Relaxed structures: Pm-3m ZrRu(111) on R-3m KErS2(0001)

3 cells of ZrRu(111) on 4 of KErS2(0001), with [11-2] along [1-210]; the film is strained by −0.1% and −0.1% in the plane and +0.3% along its normal. The learned potential PET-MAD placed the film on the substrate, for up to three pairs of terminations. DFT then relaxed up to 6 Å on each side of the interface, with the rest of the substrate held and the rest of the film rigid, and the same atoms of each slab alone.

The interface (12 Er, 12 K, 21 Ru, 24 S and 21 Zr atoms), relaxed in r2SCAN+rVV10:
90
Lattice="-7.9591 0 0 3.9795 -6.8928 0 0 0 50.4" pbc="T T F"
K -2.013 -3.461 7.29
K -4.003 -0.015 7.29
S -0.004 -4.596 9.149
S -1.993 -1.15 9.149
S -3.979 -4.593 9.181
S -5.969 -1.147 9.181
Er 2.003 -5.739 10.646
Er 0.013 -2.292 10.646
Er -2.009 -5.755 10.684
Er -3.999 -2.308 10.684
S 0.013 -6.884 12.172
S 1.976 -3.453 12.174
S -1.977 -3.437 12.172
S -0.014 -0.007 12.174
K -3.979 -4.595 14.31
K 0 -4.595 14.31
K -5.969 -1.149 14.31
K -1.99 -1.149 14.31
S -1.99 -5.744 16.475
S 1.99 -5.744 16.475
S -3.979 -2.298 16.475
S 0 -2.298 16.475
Er -1.99 -3.446 17.943
Er 1.99 -3.446 17.943
Er -3.98 0 17.943
Er 0 0 17.943
S -3.979 -4.595 19.412
S 0 -4.595 19.412
S -5.969 -1.149 19.412
S -1.99 -1.149 19.412
K -1.99 -5.744 21.576
K 1.99 -5.744 21.576
K -3.979 -2.298 21.576
K 0 -2.298 21.576
S -3.973 -6.887 23.726
S -2.002 -3.457 23.74
S -5.96 -3.447 23.727
S -3.979 -0.002 23.727
Er -4.011 -4.615 25.24
Er 0.017 -4.588 25.202
Er -5.975 -1.154 25.205
Er -1.973 -1.14 25.201
S 0.029 -2.282 26.632
S 1.961 -5.761 26.679
S -2.001 -5.735 26.661
S -3.979 -2.312 26.654
K -1.871 -3.369 28.556
K -4.109 -0.085 28.584
Ru -2.122 -5.191 31.349
Ru -6.299 -2.874 31.277
Ru -2.271 -0.763 31.361
Zr -7.552 -0.608 31.908
Zr 0.454 -5.222 31.955
Zr -3.607 -2.956 31.953
Ru -4.889 -5.235 32.945
Ru -0.919 -2.943 32.942
Ru -4.902 -0.646 32.923
Zr -2.228 -5.235 33.817
Zr -6.239 -2.916 33.8
Zr -2.24 -0.651 33.812
Ru 0.42 -5.225 34.786
Ru -3.569 -2.925 34.787
Ru -7.545 -0.631 34.778
Zr -4.893 -5.223 35.693
Zr -0.914 -2.928 35.697
Zr -4.89 -0.633 35.693
Ru -2.239 -5.225 36.654
Ru -6.219 -2.927 36.654
Ru -2.239 -0.629 36.654
Zr 0.414 -5.225 37.596
Zr -3.566 -2.927 37.596
Zr -7.545 -0.629 37.596
Ru -4.892 -5.226 38.548
Ru -0.912 -2.929 38.548
Ru -4.892 -0.631 38.548
Zr -2.239 -5.225 39.496
Zr -6.218 -2.928 39.496
Zr -2.239 -0.63 39.496
Ru 0.414 -5.227 40.45
Ru -3.566 -2.93 40.45
Ru -7.545 -0.632 40.45
Zr -4.891 -5.226 41.428
Zr -0.912 -2.929 41.428
Zr -4.891 -0.631 41.428
Ru -2.239 -5.229 42.176
Ru -6.219 -2.932 42.176
Ru -2.239 -0.634 42.176
Zr 0.416 -5.224 43.125
Zr -3.564 -2.927 43.125
Zr -7.543 -0.629 43.125

The strained slab of Pm-3m ZrRu(111) alone (21 Ru and 21 Zr atoms), relaxed in r2SCAN+rVV10:
42
Lattice="-7.9591 0 0 3.9795 -6.8928 0 0 0 25.6" pbc="T T F"
Ru -2.235 -5.221 6.901
Ru -6.212 -2.931 6.902
Ru -2.228 -0.627 6.901
Zr 0.409 -5.239 7.505
Zr -3.568 -2.941 7.505
Zr -7.549 -0.644 7.505
Ru -4.897 -5.242 8.492
Ru -0.918 -2.945 8.492
Ru -4.897 -0.647 8.491
Zr -2.242 -5.239 9.375
Zr -6.221 -2.941 9.374
Zr -2.242 -0.642 9.375
Ru 0.415 -5.231 10.337
Ru -3.564 -2.933 10.337
Ru -7.544 -0.636 10.337
Zr -4.891 -5.231 11.257
Zr -0.911 -2.934 11.257
Zr -4.891 -0.637 11.257
Ru -2.237 -5.23 12.214
Ru -6.217 -2.932 12.214
Ru -2.237 -0.634 12.214
Zr 0.416 -5.23 13.157
Zr -3.564 -2.932 13.157
Zr -7.543 -0.634 13.157
Ru -4.889 -5.231 14.109
Ru -0.91 -2.934 14.109
Ru -4.889 -0.636 14.109
Zr -2.237 -5.23 15.056
Zr -6.216 -2.933 15.056
Zr -2.237 -0.635 15.056
Ru 0.416 -5.232 16.01
Ru -3.563 -2.935 16.01
Ru -7.543 -0.637 16.01
Zr -4.889 -5.231 16.988
Zr -0.909 -2.933 16.988
Zr -4.889 -0.636 16.988
Ru -2.237 -5.234 17.736
Ru -6.216 -2.937 17.736
Ru -2.237 -0.639 17.736
Zr 0.418 -5.229 18.685
Zr -3.562 -2.932 18.685
Zr -7.541 -0.634 18.685

The interface (12 Er, 12 K, 21 Ru, 24 S and 21 Zr atoms), relaxed in r2SCAN+rVV10:
90
Lattice="-7.9591 0 0 3.9795 -6.8928 0 0 0 50.4" pbc="T T F"
K -2.013 -3.461 7.502
K -4.003 -0.015 7.502
S -3.979 -4.593 9.393
S -0.004 -4.596 9.361
S -5.969 -1.147 9.393
S -1.993 -1.15 9.361
Er -2.009 -5.755 10.896
Er 2.003 -5.739 10.857
Er -3.999 -2.308 10.896
Er 0.013 -2.292 10.857
S 0.013 -6.884 12.384
S 1.976 -3.453 12.386
S -1.977 -3.437 12.384
S -0.014 -0.007 12.386
K -3.979 -4.595 14.522
K 0 -4.595 14.522
K -5.969 -1.149 14.522
K -1.99 -1.149 14.522
S -1.99 -5.744 16.687
S 1.99 -5.744 16.687
S -3.979 -2.298 16.687
S 0 -2.298 16.687
Er -1.99 -3.446 18.155
Er 1.99 -3.446 18.155
Er -3.98 0 18.155
Er 0 0 18.155
S -3.979 -4.595 19.624
S 0 -4.595 19.624
S -5.969 -1.149 19.624
S -1.99 -1.149 19.624
K -1.99 -5.744 21.788
K 1.99 -5.744 21.788
K -3.979 -2.298 21.788
K 0 -2.298 21.788
S -3.979 -6.88 23.93
S -0.005 -6.88 23.947
S -5.97 -3.443 23.941
S -1.999 -3.455 23.96
Er -4.013 -4.609 25.43
Er 0.02 -4.577 25.423
Er -5.991 -1.144 25.402
Er -1.974 -1.131 25.398
S -4.017 -2.306 26.846
S 1.989 -5.755 26.905
S -2.016 -5.728 26.907
S 0.033 -2.263 26.859
K -1.961 -3.325 28.636
K -4.05 -0.06 28.694
Zr -5.763 -3.1 31.032
Zr -1.88 -5.385 31.212
Zr -1.64 -0.644 31.155
Ru 0.888 -5.337 32.068
Ru -3.116 -3.045 32.058
Ru -7.067 -0.762 32.102
Zr -0.436 -3.045 32.827
Zr -4.403 -0.764 32.809
Zr -4.441 -5.291 32.917
Ru -1.776 -5.342 33.827
Ru -5.752 -3.039 33.813
Ru -1.754 -0.732 33.813
Zr 0.873 -5.335 34.769
Zr -3.092 -3.022 34.768
Zr -7.065 -0.755 34.779
Ru -4.422 -5.333 35.747
Ru -0.443 -3.043 35.733
Ru -4.419 -0.74 35.731
Zr -1.769 -5.338 36.658
Zr -5.749 -3.04 36.658
Zr -1.769 -0.743 36.658
Ru 0.884 -5.338 37.6
Ru -3.096 -3.04 37.6
Ru -7.075 -0.743 37.6
Zr -4.422 -5.338 38.563
Zr -0.443 -3.04 38.563
Zr -4.422 -0.743 38.563
Ru -1.769 -5.34 39.496
Ru -5.748 -3.042 39.496
Ru -1.769 -0.745 39.496
Zr 0.884 -5.34 40.438
Zr -3.096 -3.042 40.438
Zr -7.075 -0.745 40.438
Ru -4.422 -5.34 41.311
Ru -0.442 -3.043 41.311
Ru -4.422 -0.745 41.311
Zr -1.768 -5.343 42.338
Zr -5.747 -3.046 42.338
Zr -1.768 -0.748 42.338
Ru 0.88 -5.341 42.903
Ru -3.1 -3.044 42.903
Ru -7.079 -0.746 42.903

The strained slab of Pm-3m ZrRu(111) alone (21 Ru and 21 Zr atoms), relaxed in r2SCAN+rVV10:
42
Lattice="-7.9591 0 0 3.9795 -6.8928 0 0 0 25.6" pbc="T T F"
Zr -1.78 -5.324 6.919
Zr -5.759 -3.027 6.919
Zr -1.779 -0.729 6.919
Ru 0.873 -5.325 7.856
Ru -3.106 -3.028 7.856
Ru -7.085 -0.73 7.856
Zr -4.427 -5.316 8.631
Zr -0.448 -3.018 8.631
Zr -4.427 -0.72 8.631
Ru -1.775 -5.318 9.59
Ru -5.755 -3.02 9.589
Ru -1.775 -0.723 9.589
Zr 0.877 -5.319 10.554
Zr -3.103 -3.021 10.554
Zr -7.082 -0.724 10.555
Ru -4.429 -5.319 11.515
Ru -0.449 -3.021 11.515
Ru -4.429 -0.723 11.515
Zr -1.777 -5.32 12.438
Zr -5.756 -3.022 12.438
Zr -1.777 -0.725 12.438
Ru 0.876 -5.32 13.38
Ru -3.103 -3.022 13.38
Ru -7.083 -0.725 13.38
Zr -4.429 -5.32 14.343
Zr -0.45 -3.022 14.343
Zr -4.429 -0.725 14.343
Ru -1.776 -5.322 15.276
Ru -5.755 -3.024 15.276
Ru -1.776 -0.727 15.276
Zr 0.877 -5.322 16.218
Zr -3.103 -3.024 16.218
Zr -7.082 -0.727 16.218
Ru -4.429 -5.322 17.091
Ru -0.449 -3.025 17.091
Ru -4.429 -0.727 17.091
Zr -1.775 -5.325 18.118
Zr -5.755 -3.028 18.118
Zr -1.775 -0.73 18.118
Ru 0.873 -5.323 18.683
Ru -3.107 -3.026 18.683
Ru -7.086 -0.728 18.683
